Relaxed surfaces of PbZr2O2 (I4/mmm)

Miller indices refer to the conventional cell with roughly a = 3.7 Å, c = 12.1 Å. A slab's termination, or an adsorbate's site, needn't be the most stable one. Unless it was free, the lattice is the bulk crystal's, which may come from another functional.

A (103) slab (12 O, 6 Pb and 12 Zr atoms), relaxed in r2SCAN:
30
Lattice="3.6913 0 0 -1.8456 8.1543 0 0 0 29.9042" pbc="T T F"
O 1.846 2.164 7.528
Pb 1.846 5.749 7.844
Zr 0 3.057 8.236
Zr 1.846 0.183 8.294
O 0 0.959 8.876
O 0 7.947 10.309
Pb 1.846 3.239 10.809
Zr 0 5.812 10.753
Zr 0 0.66 11.128
O 1.846 6.633 11.56
O 0 5.345 12.888
Zr 0 3.253 13.488
Pb 1.846 0.646 13.648
Zr 1.846 6.177 13.67
O 1.846 4.074 14.255
O 0 2.844 15.649
Zr 0 0.741 16.234
Pb 0 6.272 16.256
Zr 1.846 3.665 16.416
O 1.846 1.573 17.016
O 0 0.285 18.344
Zr 1.846 6.258 18.776
Pb 0 3.679 19.096
Zr 1.846 1.106 19.151
O 0 7.126 19.595
O 1.846 5.959 21.029
Zr 0 6.735 21.611
Zr 1.846 3.861 21.668
Pb 0 1.169 22.06
O 0 4.754 22.376

A (001) slab (12 O, 6 Pb and 12 Zr atoms), relaxed in r2SCAN:
30
Lattice="3.6913 0 0 0 7.3826 0 0 0 32.9588" pbc="T T F"
Pb 0 7.38 7.481
O 1.846 3.69 8.377
Zr 1.846 2.002 9.351
Zr 1.846 5.377 9.353
O 0 2.006 10.417
O 0 5.372 10.418
O 1.846 7.381 10.57
Zr 0 0 11.484
Zr 0 3.687 11.752
Pb 1.846 1.848 13.473
Pb 1.846 5.531 13.463
Zr 0 7.364 15.278
Zr 0 3.712 15.381
O 0 1.834 16.478
O 1.846 3.703 16.481
O 0 5.551 16.492
O 1.846 7.369 16.467
Zr 1.846 1.825 17.578
Zr 1.846 5.555 17.68
Pb 0 0.006 19.496
Pb 0 3.689 19.486
Zr 1.846 1.85 21.206
Zr 1.846 5.537 21.474
O 0 5.538 22.389
O 1.846 0.165 22.541
O 1.846 3.531 22.542
Zr 0 0.16 23.605
Zr 0 3.535 23.608
O 0 1.847 24.582
Pb 1.846 5.539 25.478

A (105) slab (24 O, 12 Pb and 24 Zr atoms), relaxed in r2SCAN:
60
Lattice="7.3826 0 0 -1.8456 10.9998 0 0 0 27.0532" pbc="T T F"
O 3.701 2.123 7.298
Pb 0.004 0.026 7.619
O 1.934 4.687 8.005
O 5.453 4.724 8.012
Zr 2.052 2.634 8.239
Zr 5.33 2.677 8.25
Zr 0.016 5.292 8.844
O 0.007 3.183 8.935
Zr 3.663 5.427 8.99
Pb 5.577 8.025 9.172
Pb 1.816 8.014 9.253
O 1.948 1.682 10.062
O 5.444 1.694 10.059
Zr -0.088 10.521 10.195
Zr 3.794 10.54 10.176
O 3.698 0.071 10.937
Zr 0.008 2.36 10.991
Zr 3.692 2.369 11.125
O 0.001 0.173 11.212
Pb 1.842 4.875 11.446
Pb 5.561 4.936 11.399
Zr 0.012 7.401 12.057
Zr 3.684 7.402 12.054
O 3.722 9.546 12.085
O -0.029 9.553 12.118
Zr 1.852 10.168 12.935
O 5.535 7.964 13.021
O 1.848 7.998 13.057
Zr 5.532 10.165 13.157
Pb 1.877 1.695 13.535
Pb 5.506 1.723 13.518
Zr 0.005 4.253 13.896
O 3.689 6.42 13.996
O 0.002 6.454 14.032
Zr 3.685 4.25 14.118
O 5.565 4.865 14.935
O 1.815 4.873 14.968
Zr 1.853 7.017 14.999
Zr 5.525 7.018 14.996
Pb 3.695 9.544 15.607
Pb -0.024 9.483 15.655
O -0.001 3.246 15.841
Zr 3.69 1.05 15.928
Zr -0.008 1.059 16.062
O 3.684 3.348 16.116
Zr 1.743 3.879 16.877
Zr 5.625 3.898 16.858
O 1.939 1.725 16.994
O 5.435 1.737 16.991
Pb 3.721 6.405 17.8
Pb -0.04 6.394 17.881
O -0.007 0.236 18.119
Zr 1.874 8.991 18.063
Zr 5.521 9.127 18.21
Zr 2.053 0.742 18.803
Zr 5.33 0.785 18.814
O 0.083 9.695 19.041
O 3.603 9.732 19.048
Pb -0.004 3.392 19.434
O 3.681 1.296 19.755

A (102) slab (28 O, 14 Pb and 28 Zr atoms), relaxed in r2SCAN:
70
Lattice="7.3826 0 0 0 14.0657 0 0 0 25.9969" pbc="T T F"
O 1.843 2.209 7.546
O 5.533 2.524 7.498
Pb 1.84 5.677 7.842
Zr 3.657 3.204 8.141
Zr 0.023 3.206 8.161
Zr 1.843 0.454 8.706
Zr 5.534 0.461 8.742
Pb 3.715 12.046 8.719
Pb 7.351 12.045 8.704
O 3.7 1.37 9.093
O 7.369 1.36 9.089
O 0.009 8.66 9.151
O 3.68 8.664 9.151
Zr 5.538 9.601 9.748
Zr 1.841 9.666 9.689
Zr 0.067 6.832 10.112
Zr 3.621 6.835 10.1
Pb 5.534 4.222 10.447
Pb 1.833 4.131 10.588
O 5.536 7.548 10.553
O 1.844 0.668 10.746
O 1.844 7.724 10.746
O 5.535 0.691 10.777
Zr 3.699 1.717 11.347
Zr 7.373 1.696 11.368
Zr 1.848 12.746 11.637
Zr 5.533 12.719 11.617
O 3.684 6.732 12.237
Pb 3.722 10.208 12.168
Pb 7.351 10.206 12.166
O 0.008 13.636 12.185
O 3.682 13.697 12.208
O 0.005 6.733 12.255
Zr 5.542 7.694 12.846
Zr 1.835 7.696 12.941
Zr 3.701 4.685 13.056
Zr 7.377 4.686 13.151
O 5.532 5.647 13.741
Pb 1.815 2.173 13.829
Pb 5.569 2.174 13.83
O 1.853 5.648 13.759
O 1.855 12.749 13.788
O 5.529 12.81 13.812
Zr 0.003 13.726 14.38
Zr 3.688 13.7 14.36
Zr 1.838 10.663 14.65
Zr 5.546 10.684 14.629
O 0.002 11.69 15.22
O 3.693 4.656 15.251
O 3.693 11.712 15.251
O 0.001 4.833 15.444
Pb 3.704 8.249 15.409
Pb 0.003 8.159 15.55
Zr 1.916 5.545 15.896
Zr 5.47 5.549 15.885
Zr 7.382 2.779 16.249
Zr 3.696 2.714 16.308
O 1.857 3.716 16.846
O 5.528 3.72 16.846
O 1.837 11.01 16.904
O 5.551 11.02 16.908
Pb 1.822 0.335 17.278
Pb 5.569 0.335 17.293
Zr 0.002 11.92 17.255
Zr 3.694 11.926 17.291
Zr 5.514 9.174 17.836
Zr 1.88 9.176 17.856
Pb 3.697 6.703 18.155
O 0.004 9.856 18.499
O 3.694 10.172 18.451
